Relaxed structures from a DFT study of an adatom of Fe on free-standing monolayer 2H-MoS2

They can include metastable forms and reference structures, such as a clean host or a free molecule. Learned potentials proposed many of the starting structures, and made any amorphous part.

A slab (FeMo36S72, charge +1, net moment 5 μB), relaxed in r2SCAN+rVV10:
109
Lattice="19.0338 0 0 -9.5169 16.4837 0 0 0 19" pbc="T T F"
S 0.001 1.823 7.231
S 3.174 1.832 7.206
S 6.345 1.833 7.188
S 9.518 1.833 7.18
S 12.691 1.834 7.187
S 15.861 1.833 7.204
S -1.588 4.569 7.202
S 1.589 4.568 7.202
S 4.76 4.576 7.189
S 7.931 4.579 7.18
S 11.103 4.579 7.18
S 14.274 4.578 7.188
S -3.174 7.324 7.185
S 0 7.318 7.189
S 3.174 7.322 7.185
S 6.346 7.325 7.182
S 9.517 7.325 7.181
S 12.687 7.326 7.182
S -4.762 10.074 7.186
S -1.588 10.073 7.183
S 1.588 10.072 7.183
S 4.762 10.073 7.186
S 7.933 10.072 7.191
S 11.1 10.073 7.192
S -6.356 12.823 7.205
S -3.18 12.825 7.189
S 0.001 12.822 7.182
S 3.181 12.825 7.188
S 6.357 12.822 7.204
S 9.517 12.82 7.212
S -7.936 15.569 7.234
S -4.766 15.575 7.202
S -1.587 15.57 7.184
S 1.589 15.57 7.183
S 4.768 15.575 7.201
S 7.937 15.569 7.232
Mo 6.351 0.003 8.747
Mo 9.518 0.002 8.738
Mo 12.685 0.004 8.746
Mo 7.934 2.749 8.739
Mo 11.101 2.75 8.738
Mo 3.178 5.496 8.748
Mo 6.348 5.495 8.74
Mo 9.517 5.494 8.736
Mo 12.686 5.496 8.739
Mo 15.856 5.497 8.747
Mo -1.587 8.241 8.741
Mo 1.587 8.241 8.741
Mo 4.76 8.24 8.74
Mo 7.931 8.237 8.741
Mo 11.102 8.238 8.741
Mo 14.273 8.241 8.74
Mo -3.174 10.989 8.741
Mo 0 10.989 8.737
Mo 3.174 10.989 8.741
Mo 6.345 10.982 8.75
Mo -1.586 13.738 8.74
Mo 1.587 13.738 8.739
Mo 0 -0.001 8.789
Mo 3.182 0.016 8.771
Mo 15.853 0.017 8.769
Mo 1.606 2.746 8.772
Mo 17.43 2.747 8.771
Mo 4.767 2.751 8.753
Mo 14.268 2.753 8.752
Mo 0 5.491 8.754
Mo 9.517 10.978 8.757
Mo 12.688 10.982 8.75
Mo -4.762 13.738 8.754
Mo 4.763 13.738 8.753
Mo 7.938 13.72 8.776
Mo 11.096 13.72 8.777
S 3.199 1.847 10.329
S 6.359 1.836 10.303
S 9.518 1.833 10.295
S 12.677 1.836 10.302
S 15.836 1.847 10.328
S 0 1.864 10.347
S -1.596 4.596 10.312
S 1.596 4.595 10.312
S 4.769 4.587 10.304
S 7.935 4.58 10.295
S 11.1 4.58 10.295
S 14.265 4.588 10.303
S -3.175 7.331 10.299
S 0 7.331 10.3
S 3.175 7.33 10.299
S 6.346 7.323 10.297
S 9.517 7.32 10.296
S 12.688 7.324 10.297
S -4.754 10.068 10.3
S -1.585 10.074 10.295
S 1.585 10.074 10.295
S 4.754 10.067 10.299
S 7.927 10.057 10.306
S 11.106 10.058 10.306
S -6.332 12.802 10.315
S -3.167 12.819 10.3
S 0.001 12.82 10.294
S 3.169 12.819 10.299
S 6.332 12.802 10.315
S 9.517 12.789 10.333
S -4.737 15.568 10.311
S -1.579 15.568 10.298
S 1.581 15.568 10.297
S 4.739 15.569 10.31
S -7.894 15.55 10.352
S 7.894 15.551 10.351
Fe -0.004 0.018 11.82

A slab (FeMo36S72, charge +2, net moment 4 μB), relaxed in HSE06:
109
Lattice="18.902 0 0 -9.451 16.3696 0 0 0 19" pbc="T T F"
S 3.153 1.816 7.25
S 6.302 1.82 7.236
S 9.451 1.82 7.236
S 12.599 1.816 7.249
S -1.575 4.538 7.245
S 1.578 4.544 7.24
S 4.729 4.546 7.238
S 7.876 4.547 7.236
S 11.024 4.546 7.237
S 14.174 4.544 7.24
S -3.152 7.275 7.236
S 0.003 7.275 7.236
S 3.155 7.275 7.241
S 12.597 7.275 7.241
S -4.735 10.009 7.245
S -1.575 10.007 7.236
S 1.585 10.009 7.245
S -3.152 12.736 7.24
S 0.002 12.736 7.24
S -4.727 15.464 7.249
S -1.575 15.464 7.237
S 1.577 15.464 7.249
S 0.005 1.809 7.267
S 15.748 1.809 7.267
S 6.305 7.275 7.25
S 9.447 7.275 7.25
S 4.739 10.005 7.268
S 7.876 10.002 7.278
S 11.013 10.005 7.268
S -6.309 12.742 7.267
S 3.159 12.742 7.267
S 6.301 12.731 7.308
S 9.451 12.731 7.308
S -7.873 15.462 7.275
S 4.724 15.462 7.275
S 7.876 15.459 7.308
Mo 0.024 0.008 8.84
Mo 3.161 0.006 8.812
Mo 6.305 0.004 8.79
Mo 9.447 0.004 8.79
Mo 12.591 0.006 8.812
Mo 15.729 0.008 8.839
Mo -1.575 2.727 8.807
Mo 1.583 2.734 8.8
Mo 4.731 2.73 8.79
Mo 7.876 2.728 8.785
Mo 11.021 2.73 8.79
Mo 14.169 2.734 8.8
Mo -3.152 5.456 8.787
Mo 0.002 5.456 8.788
Mo 3.153 5.455 8.788
Mo 6.302 5.451 8.79
Mo 9.45 5.451 8.79
Mo 12.599 5.455 8.787
Mo -4.727 8.184 8.788
Mo -1.575 8.185 8.783
Mo 1.577 8.184 8.788
Mo 4.725 8.175 8.802
Mo 7.876 8.173 8.813
Mo 11.027 8.175 8.801
Mo -6.303 10.914 8.808
Mo -3.15 10.915 8.787
Mo 0 10.915 8.787
Mo 3.153 10.914 8.808
Mo 6.305 10.89 8.842
Mo 9.448 10.889 8.842
Mo -4.717 13.646 8.8
Mo -1.575 13.645 8.787
Mo 1.567 13.646 8.8
Mo 7.876 13.641 8.844
Mo -7.859 13.658 8.839
Mo 4.71 13.658 8.839
S 3.165 1.835 10.349
S 6.307 1.822 10.338
S 9.446 1.822 10.338
S 12.587 1.835 10.349
S 4.728 4.546 10.338
S 7.876 4.54 10.338
S 11.025 4.546 10.338
S -1.575 4.558 10.341
S 1.579 4.558 10.34
S 14.173 4.558 10.34
S -3.148 7.277 10.333
S -0.002 7.277 10.333
S 3.143 7.266 10.341
S 12.609 7.266 10.34
S -4.716 9.999 10.341
S -1.575 10.002 10.333
S 1.566 9.999 10.342
S -3.139 12.731 10.34
S -0.011 12.731 10.34
S -4.704 15.466 10.349
S -1.575 15.463 10.338
S 1.554 15.466 10.349
S 0.015 1.852 10.361
S 15.737 1.852 10.361
S 6.295 7.254 10.35
S 9.458 7.254 10.35
S 4.704 9.974 10.363
S 7.876 9.963 10.381
S 11.048 9.973 10.363
S -6.266 12.73 10.36
S 3.116 12.73 10.36
S 6.253 12.705 10.396
S 9.499 12.705 10.395
S -7.842 15.48 10.379
S 4.692 15.481 10.379
S 7.876 15.513 10.387
Fe 7.878 13.658 11.764

A slab (FeMo36S72, charge +1, net moment 3 μB), relaxed in HSE06:
109
Lattice="18.902 0 0 -9.451 16.3696 0 0 0 19" pbc="T T F"
S 9.452 1.82 7.25
S 7.877 4.547 7.249
S 11.026 4.547 7.249
S 6.302 7.274 7.249
S 9.451 7.274 7.249
S 12.6 7.275 7.249
S 1.576 10.004 7.25
S 0.001 1.828 7.269
S 3.155 1.82 7.261
S 6.302 1.821 7.254
S 12.602 1.821 7.255
S 15.749 1.821 7.261
S -1.578 4.548 7.258
S 1.579 4.548 7.258
S 4.728 4.546 7.254
S 14.175 4.547 7.254
S -3.152 7.276 7.251
S 0 7.273 7.252
S 3.152 7.275 7.25
S -4.726 10.003 7.251
S -1.576 10.004 7.25
S 4.726 10.002 7.251
S 7.877 10.002 7.254
S 11.024 10.002 7.254
S -6.301 12.728 7.259
S -3.152 12.734 7.254
S 0.001 12.733 7.25
S 3.153 12.734 7.253
S 6.301 12.728 7.259
S 9.452 12.727 7.261
S -7.867 15.455 7.27
S -4.723 15.462 7.26
S -1.574 15.461 7.252
S 1.576 15.462 7.251
S 4.725 15.463 7.26
S 7.868 15.455 7.27
Mo 0.001 0 8.792
Mo 3.163 0.008 8.816
Mo 6.307 0.002 8.803
Mo 9.452 0.002 8.799
Mo 12.597 0.002 8.803
Mo 15.741 0.007 8.817
Mo 1.589 2.735 8.815
Mo 4.731 2.731 8.808
Mo 7.879 2.73 8.8
Mo 11.025 2.73 8.8
Mo 14.173 2.731 8.808
Mo 17.315 2.736 8.815
Mo -3.154 5.46 8.803
Mo 0 5.457 8.805
Mo 3.155 5.46 8.802
Mo 6.304 5.457 8.799
Mo 9.452 5.456 8.797
Mo 12.599 5.458 8.799
Mo -4.727 8.184 8.799
Mo -1.576 8.185 8.799
Mo 1.576 8.185 8.799
Mo 4.727 8.184 8.798
Mo 7.877 8.182 8.799
Mo 11.025 8.182 8.799
Mo -3.151 10.913 8.8
Mo 0 10.913 8.798
Mo 3.151 10.912 8.799
Mo 6.299 10.908 8.803
Mo 9.451 10.907 8.808
Mo 12.602 10.908 8.803
Mo -4.725 13.641 8.807
Mo -1.574 13.642 8.8
Mo 1.575 13.642 8.8
Mo 4.725 13.641 8.806
Mo 7.876 13.626 8.815
Mo 11.027 13.626 8.816
S 9.452 1.82 10.348
S 7.879 4.549 10.347
S 11.024 4.549 10.347
S -3.152 7.28 10.348
S 0 7.28 10.348
S 3.152 7.28 10.348
S 6.302 7.274 10.347
S 9.451 7.272 10.347
S 12.6 7.275 10.347
S -4.723 9.999 10.349
S -1.574 10.004 10.347
S 1.575 10.004 10.346
S 4.722 9.999 10.348
S -3.146 12.73 10.349
S 0.001 12.731 10.347
S 3.147 12.73 10.349
S -1.569 15.46 10.349
S 1.571 15.46 10.349
S 0.001 1.845 10.357
S 3.164 1.827 10.361
S 6.311 1.821 10.351
S 12.593 1.821 10.352
S 15.74 1.827 10.361
S -1.582 4.563 10.355
S 1.583 4.562 10.354
S 4.732 4.554 10.351
S 14.17 4.554 10.351
S 7.873 9.994 10.351
S 11.028 9.994 10.351
S -6.291 12.717 10.356
S 6.292 12.717 10.355
S 9.451 12.716 10.36
S -7.853 15.447 10.357
S 7.855 15.446 10.358
S -4.708 15.459 10.356
S 4.71 15.459 10.356
Fe 0 0.001 11.751

A slab (FeMo36S72, charge +1, net moment 3 μB), relaxed in HSE06:
109
Lattice="18.902 0 0 -9.451 16.3696 0 0 0 19" pbc="T T F"
S 7.876 4.545 7.349
S 6.3 7.275 7.349
S 9.452 7.275 7.349
S 3.147 1.817 7.389
S 6.3 1.816 7.36
S 9.453 1.816 7.36
S 12.606 1.817 7.39
S -1.576 4.514 7.432
S 1.572 4.545 7.389
S 4.723 4.545 7.36
S 11.029 4.545 7.36
S 14.18 4.545 7.39
S -3.148 7.263 7.379
S -0.003 7.263 7.379
S 3.148 7.275 7.36
S 12.604 7.275 7.36
S -4.725 10.003 7.363
S -1.574 9.999 7.366
S 1.576 10.004 7.363
S 4.724 10.006 7.36
S 7.875 10.006 7.36
S 11.027 10.005 7.359
S -6.309 12.739 7.378
S -3.153 12.734 7.366
S 0.005 12.734 7.366
S 3.161 12.741 7.379
S 6.301 12.736 7.389
S 9.452 12.735 7.389
S -7.903 15.476 7.431
S -4.737 15.464 7.378
S -1.574 15.46 7.363
S 1.588 15.464 7.379
S 4.756 15.477 7.432
S -0.011 1.812 7.478
S 15.763 1.812 7.479
S 7.877 15.472 7.478
Mo 3.157 0.002 8.947
Mo 6.303 0.001 8.914
Mo 9.449 0.001 8.914
Mo 12.597 0.001 8.948
Mo 4.737 2.731 8.917
Mo 7.876 2.729 8.903
Mo 11.015 2.731 8.918
Mo 0.004 5.461 8.948
Mo 3.159 5.465 8.917
Mo 6.304 5.458 8.9
Mo 9.448 5.458 8.9
Mo 12.593 5.465 8.917
Mo 15.747 5.461 8.948
Mo -4.728 8.186 8.914
Mo -1.575 8.185 8.922
Mo 1.577 8.186 8.914
Mo 4.727 8.184 8.903
Mo 7.876 8.181 8.899
Mo 11.024 8.183 8.903
Mo -6.3 10.91 8.914
Mo -3.15 10.913 8.912
Mo 0.001 10.913 8.912
Mo 3.15 10.911 8.914
Mo 6.298 10.901 8.917
Mo 9.454 10.9 8.917
Mo -7.873 13.634 8.947
Mo -4.724 13.64 8.922
Mo -1.574 13.641 8.912
Mo 1.575 13.641 8.922
Mo 4.725 13.635 8.948
Mo -1.574 2.737 9.028
Mo 1.612 2.748 8.957
Mo 14.142 2.749 8.958
Mo 7.877 13.599 8.957
Mo -9.442 16.365 9.026
Mo 6.295 16.364 9.028
S 7.876 4.55 10.449
S 6.304 7.273 10.448
S 9.448 7.273 10.448
S 3.196 1.827 10.489
S 6.314 1.822 10.459
S 9.438 1.822 10.46
S 12.556 1.828 10.489
S -1.575 4.594 10.52
S 1.606 4.582 10.489
S 4.742 4.556 10.459
S 11.01 4.556 10.459
S 14.146 4.583 10.489
S -3.156 7.294 10.475
S 0.006 7.294 10.475
S 3.16 7.285 10.459
S 12.592 7.285 10.459
S -4.725 10.004 10.461
S -1.575 10.009 10.462
S 1.575 10.004 10.461
S 4.722 9.991 10.459
S 7.876 9.984 10.458
S 11.03 9.99 10.459
S -6.287 12.716 10.475
S -3.145 12.729 10.462
S -0.004 12.729 10.463
S 3.138 12.718 10.476
S 6.287 12.687 10.489
S 9.468 12.686 10.488
S -7.834 15.436 10.519
S 4.686 15.437 10.52
S -4.706 15.456 10.475
S -1.575 15.459 10.461
S 1.557 15.456 10.476
S 0.108 1.88 10.575
S 15.646 1.88 10.577
S 7.878 15.336 10.576
Fe 17.33 0.909 11.651

A slab (FeMo36S72, charge +1, net moment 5 μB), relaxed in HSE06:
109
Lattice="18.902 0 0 -9.451 16.3696 0 0 0 19" pbc="T T F"
S 3.152 1.819 7.13
S 6.3 1.821 7.113
S 9.451 1.82 7.105
S 12.602 1.821 7.113
S 15.751 1.82 7.131
S -1.578 4.538 7.125
S 1.578 4.538 7.125
S 4.727 4.546 7.113
S 7.876 4.548 7.105
S 11.026 4.548 7.105
S 14.176 4.546 7.113
S -3.151 7.273 7.109
S 0 7.268 7.113
S 3.151 7.273 7.109
S 6.302 7.275 7.106
S 9.451 7.275 7.105
S 12.601 7.275 7.106
S -4.728 10.004 7.109
S -1.577 10.003 7.107
S 1.577 10.003 7.107
S 4.729 10.004 7.109
S 7.878 10.004 7.113
S 11.024 10.004 7.114
S -6.311 12.735 7.126
S -3.157 12.736 7.113
S 0 12.734 7.107
S 3.158 12.736 7.112
S 6.312 12.735 7.126
S 9.451 12.732 7.133
S -4.733 15.468 7.125
S -1.577 15.463 7.108
S 1.577 15.463 7.108
S 4.733 15.468 7.125
S 0 1.811 7.156
S -7.882 15.463 7.157
S 7.882 15.463 7.157
Mo 0 0 8.707
Mo 3.16 0.015 8.687
Mo 6.306 0.003 8.663
Mo 9.451 0.002 8.655
Mo 12.597 0.003 8.663
Mo 15.742 0.015 8.688
Mo 1.592 2.73 8.687
Mo 4.734 2.733 8.669
Mo 7.879 2.731 8.656
Mo 11.024 2.731 8.656
Mo 14.169 2.733 8.669
Mo 17.31 2.73 8.687
Mo 0 5.454 8.669
Mo 3.155 5.459 8.663
Mo 6.304 5.458 8.656
Mo 9.451 5.457 8.653
Mo 12.598 5.458 8.656
Mo 15.747 5.459 8.664
Mo -4.727 8.184 8.656
Mo -1.576 8.184 8.657
Mo 1.576 8.184 8.656
Mo 4.727 8.184 8.655
Mo 7.877 8.182 8.656
Mo 11.026 8.182 8.657
Mo -3.151 10.913 8.657
Mo 0 10.913 8.654
Mo 3.152 10.913 8.656
Mo 6.301 10.908 8.664
Mo 9.451 10.904 8.67
Mo 12.601 10.908 8.664
Mo -4.728 13.643 8.669
Mo -1.575 13.643 8.656
Mo 1.576 13.643 8.656
Mo 4.729 13.643 8.669
Mo 7.882 13.626 8.689
Mo 11.02 13.626 8.689
S 3.176 1.835 10.234
S 6.314 1.823 10.211
S 9.451 1.821 10.204
S 12.588 1.823 10.211
S 15.726 1.835 10.235
S 0.001 1.853 10.247
S 7.879 4.549 10.203
S 11.023 4.549 10.203
S -1.584 4.565 10.22
S 1.585 4.565 10.219
S 4.736 4.557 10.211
S 14.167 4.557 10.211
S -3.153 7.281 10.207
S 0 7.281 10.207
S 3.153 7.281 10.206
S 6.302 7.275 10.204
S 9.451 7.271 10.204
S 12.6 7.275 10.205
S -4.721 9.999 10.207
S -1.574 10.005 10.203
S 1.575 10.005 10.203
S 4.722 9.998 10.206
S 7.873 9.99 10.212
S 11.029 9.99 10.212
S -6.289 12.714 10.221
S -3.146 12.73 10.207
S 0 12.732 10.202
S 3.146 12.73 10.207
S 6.289 12.714 10.221
S 9.451 12.701 10.236
S -4.705 15.46 10.219
S -1.569 15.46 10.206
S 1.569 15.46 10.206
S 4.705 15.46 10.219
S -7.844 15.443 10.251
S 7.844 15.443 10.252
Fe 0.002 0.016 11.895

A slab (FeMo36S72, net moment 2 μB), relaxed in HSE06:
109
Lattice="18.902 0 0 -9.451 16.3696 0 0 0 19" pbc="T T F"
S 3.147 1.821 7.294
S 6.296 1.818 7.284
S 9.451 1.817 7.277
S 12.606 1.818 7.284
S 15.755 1.821 7.295
S 0 1.858 7.295
S 4.724 4.546 7.283
S 7.875 4.543 7.277
S 11.027 4.543 7.277
S 14.178 4.546 7.284
S -1.578 4.56 7.289
S 1.578 4.56 7.289
S -3.15 7.28 7.278
S 0 7.28 7.281
S 3.15 7.281 7.278
S 6.299 7.271 7.277
S 9.451 7.269 7.277
S 12.603 7.271 7.277
S -4.723 10.002 7.277
S -1.575 10.007 7.277
S 1.575 10.007 7.277
S 4.723 10.002 7.278
S 7.873 9.994 7.282
S 11.029 9.993 7.282
S -6.302 12.723 7.284
S -3.154 12.734 7.282
S 0 12.734 7.277
S 3.154 12.734 7.282
S 6.302 12.724 7.286
S 9.45 12.705 7.287
S -7.892 15.451 7.321
S -4.735 15.462 7.291
S -1.577 15.46 7.279
S 1.577 15.46 7.279
S 4.735 15.462 7.292
S 7.891 15.451 7.321
Mo 3.161 0.013 8.849
Mo 9.451 0 8.825
Mo 12.599 -0.002 8.831
Mo 15.741 0.013 8.85
Mo 0 0.07 8.841
Mo 4.726 2.731 8.837
Mo 7.877 2.727 8.826
Mo 11.025 2.727 8.826
Mo 14.176 2.731 8.837
Mo -1.591 2.753 8.848
Mo 1.591 2.753 8.848
Mo -3.154 5.469 8.831
Mo 0 5.47 8.836
Mo 3.154 5.469 8.831
Mo 6.302 5.454 8.826
Mo 9.451 5.452 8.824
Mo 12.6 5.454 8.826
Mo -4.725 8.185 8.826
Mo -1.575 8.191 8.827
Mo 1.575 8.191 8.827
Mo 4.725 8.185 8.826
Mo 7.874 8.174 8.826
Mo 11.028 8.174 8.825
Mo -6.293 10.905 8.83
Mo -3.149 10.912 8.826
Mo 0 10.916 8.825
Mo 3.149 10.912 8.826
Mo 6.293 10.905 8.83
Mo 9.451 10.892 8.835
Mo -4.727 13.638 8.835
Mo -1.574 13.641 8.826
Mo 1.574 13.641 8.826
Mo 4.727 13.638 8.836
Mo 7.888 13.584 8.841
Mo 11.015 13.583 8.84
Mo -3.148 16.368 8.83
S 3.16 1.83 10.392
S 6.307 1.819 10.377
S 9.451 1.817 10.373
S 12.595 1.819 10.377
S 15.742 1.83 10.392
S 0 1.891 10.41
S 7.877 4.545 10.373
S 11.025 4.545 10.373
S -1.585 4.578 10.385
S 1.585 4.577 10.385
S 4.729 4.555 10.378
S 14.172 4.555 10.379
S -3.152 7.286 10.376
S 0 7.29 10.378
S 3.152 7.286 10.377
S 6.3 7.271 10.373
S 9.451 7.268 10.372
S 12.602 7.271 10.373
S -4.72 9.999 10.376
S -1.574 10.008 10.374
S 1.574 10.008 10.374
S 4.72 9.999 10.376
S 7.869 9.985 10.376
S 11.034 9.985 10.376
S -6.292 12.712 10.385
S -3.146 12.729 10.375
S 0 12.732 10.373
S 3.146 12.729 10.376
S 6.292 12.712 10.385
S 9.451 12.687 10.394
S -7.848 15.436 10.405
S 7.847 15.435 10.406
S -4.714 15.458 10.382
S -1.572 15.458 10.374
S 1.572 15.458 10.375
S 4.714 15.458 10.383
Fe -0.001 0.026 11.723

A slab (FeMo36S72, net moment 2 μB), relaxed in HSE06:
109
Lattice="18.902 0 0 -9.451 16.3696 0 0 0 19" pbc="T T F"
S 3.143 1.811 7.518
S 6.298 1.812 7.485
S 9.453 1.812 7.485
S 12.608 1.811 7.518
S 1.565 4.544 7.518
S 4.72 4.544 7.482
S 7.875 4.544 7.471
S 11.03 4.544 7.482
S 14.186 4.545 7.518
S -3.146 7.261 7.508
S -0.006 7.261 7.508
S 3.143 7.276 7.485
S 6.297 7.276 7.471
S 9.453 7.277 7.471
S 12.607 7.276 7.484
S -4.724 10.005 7.491
S -1.576 9.999 7.496
S 1.572 10.005 7.491
S 4.721 10.009 7.485
S 7.875 10.009 7.482
S 11.029 10.009 7.484
S -6.31 12.743 7.508
S -3.154 12.734 7.496
S 0.004 12.734 7.496
S 3.16 12.744 7.508
S 6.297 12.741 7.518
S 9.454 12.741 7.518
S -4.74 15.463 7.508
S -1.575 15.457 7.492
S 1.59 15.463 7.508
S -0.019 1.808 7.623
S 15.77 1.808 7.623
S -1.576 4.505 7.573
S -7.912 15.481 7.573
S 4.762 15.481 7.574
S 7.876 15.481 7.623
Mo 6.303 -0.002 9.041
Mo 4.736 2.731 9.04
Mo 7.875 2.728 9.025
Mo 11.015 2.73 9.04
Mo 3.158 5.464 9.04
Mo 6.303 5.457 9.02
Mo 9.448 5.458 9.019
Mo 12.592 5.465 9.04
Mo -4.726 8.187 9.04
Mo 1.575 8.187 9.041
Mo 4.725 8.184 9.025
Mo 7.875 8.182 9.019
Mo 11.025 8.185 9.025
Mo -6.299 10.911 9.041
Mo -3.15 10.913 9.041
Mo -0.001 10.913 9.041
Mo 3.148 10.912 9.041
Mo 6.297 10.902 9.04
Mo 9.453 10.902 9.04
Mo -1.575 13.64 9.041
Mo -0.003 16.368 9.041
Mo 3.159 0.002 9.079
Mo 12.592 0.001 9.08
Mo 1.608 2.746 9.082
Mo 14.143 2.747 9.082
Mo 0.005 5.463 9.079
Mo 15.745 5.463 9.079
Mo -1.576 8.186 9.051
Mo -7.873 13.632 9.079
Mo -4.724 13.64 9.051
Mo 1.573 13.64 9.052
Mo 4.722 13.633 9.079
Mo 7.876 13.603 9.081
Mo 0 0 9.172
Mo 15.753 0 9.173
Mo -1.575 2.728 9.172
S 3.197 1.831 10.615
S 6.313 1.822 10.582
S 9.438 1.822 10.582
S 12.554 1.831 10.615
S 1.609 4.581 10.615
S 4.742 4.556 10.579
S 7.875 4.55 10.568
S 11.009 4.556 10.579
S 14.141 4.582 10.614
S -3.157 7.295 10.605
S 0.005 7.295 10.605
S 3.16 7.284 10.582
S 6.304 7.273 10.567
S 9.447 7.273 10.567
S 12.591 7.285 10.582
S -4.725 10.004 10.588
S -1.576 10.009 10.592
S 1.574 10.004 10.588
S 4.722 9.99 10.582
S 7.875 9.984 10.579
S 11.028 9.99 10.582
S -6.286 12.716 10.605
S -3.146 12.729 10.592
S -0.005 12.729 10.592
S 3.135 12.716 10.605
S 6.288 12.685 10.615
S 9.464 12.684 10.614
S -4.705 15.455 10.605
S -1.575 15.459 10.589
S 1.554 15.455 10.605
S -1.576 4.593 10.652
S -7.836 15.437 10.652
S 4.686 15.437 10.652
S 0.145 1.902 10.782
S 15.607 1.903 10.782
S 7.877 15.292 10.783
Fe 17.327 0.91 11.529

A slab (FeMo36S72, net moment 4 μB), relaxed in HSE06:
109
Lattice="18.902 0 0 -9.451 16.3696 0 0 0 19" pbc="T T F"
S 0.002 1.829 7.245
S 3.159 1.821 7.239
S 6.304 1.818 7.237
S 9.453 1.818 7.233
S 12.602 1.82 7.237
S 15.746 1.824 7.239
S -1.578 4.55 7.24
S 1.578 4.548 7.24
S 4.727 4.547 7.237
S 7.877 4.546 7.232
S 11.027 4.547 7.232
S 14.175 4.55 7.237
S -3.151 7.279 7.235
S -0.001 7.275 7.237
S 3.149 7.276 7.235
S 6.299 7.274 7.233
S 9.45 7.274 7.232
S 12.601 7.276 7.233
S -4.725 10.004 7.235
S -1.576 10.005 7.236
S 1.574 10.004 7.235
S 4.722 10.002 7.235
S 7.873 10 7.237
S 11.025 10.001 7.237
S -6.302 12.728 7.241
S -3.152 12.733 7.238
S 0 12.732 7.236
S 3.151 12.733 7.238
S 6.299 12.728 7.24
S 9.449 12.723 7.238
S -7.866 15.454 7.246
S -4.722 15.461 7.241
S -1.572 15.459 7.235
S 1.575 15.459 7.235
S 4.724 15.462 7.241
S 7.867 15.455 7.245
Mo 0 -0.001 8.768
Mo 3.167 0.016 8.791
Mo 9.453 0 8.783
Mo 12.597 -0.001 8.785
Mo 15.737 0.017 8.791
Mo 1.6 2.733 8.79
Mo 4.732 2.73 8.787
Mo 7.881 2.729 8.782
Mo 11.025 2.73 8.782
Mo 14.173 2.732 8.787
Mo 17.306 2.735 8.79
Mo -3.152 5.464 8.784
Mo 0 5.459 8.788
Mo 3.153 5.461 8.784
Mo 6.304 5.457 8.781
Mo 9.451 5.456 8.78
Mo 12.599 5.459 8.781
Mo -4.727 8.186 8.782
Mo -1.576 8.187 8.783
Mo 1.574 8.186 8.783
Mo 4.725 8.183 8.782
Mo 7.874 8.18 8.781
Mo 11.025 8.181 8.781
Mo -6.299 10.908 8.785
Mo -3.15 10.913 8.784
Mo 0 10.914 8.783
Mo 3.148 10.912 8.784
Mo 6.295 10.907 8.784
Mo 9.448 10.906 8.787
Mo -4.725 13.64 8.789
Mo -1.573 13.641 8.784
Mo 1.575 13.641 8.784
Mo 4.724 13.64 8.789
Mo 7.881 13.619 8.79
Mo 11.018 13.618 8.791
Mo -3.143 16.368 8.785
S 0.001 1.837 10.348
S 3.168 1.827 10.343
S 6.311 1.82 10.331
S 9.453 1.819 10.33
S 12.595 1.821 10.331
S 15.737 1.83 10.342
S 7.878 4.547 10.329
S 11.025 4.548 10.329
S -1.581 4.557 10.334
S 1.581 4.556 10.333
S 4.731 4.552 10.331
S 14.172 4.555 10.331
S -3.152 7.281 10.331
S -0.001 7.28 10.332
S 3.15 7.278 10.331
S 6.3 7.273 10.329
S 9.45 7.272 10.329
S 12.6 7.276 10.33
S -4.724 10.002 10.331
S -1.575 10.005 10.331
S 1.574 10.004 10.331
S 4.721 10 10.331
S 7.871 9.994 10.331
S 11.027 9.995 10.331
S -6.297 12.722 10.334
S -3.147 12.73 10.332
S 0.001 12.731 10.332
S 3.147 12.73 10.332
S 6.295 12.721 10.334
S 9.449 12.712 10.342
S -7.86 15.45 10.349
S -4.714 15.46 10.335
S -1.57 15.459 10.332
S 1.573 15.459 10.332
S 4.716 15.461 10.334
S 7.861 15.45 10.349
Fe 0 0.001 11.768
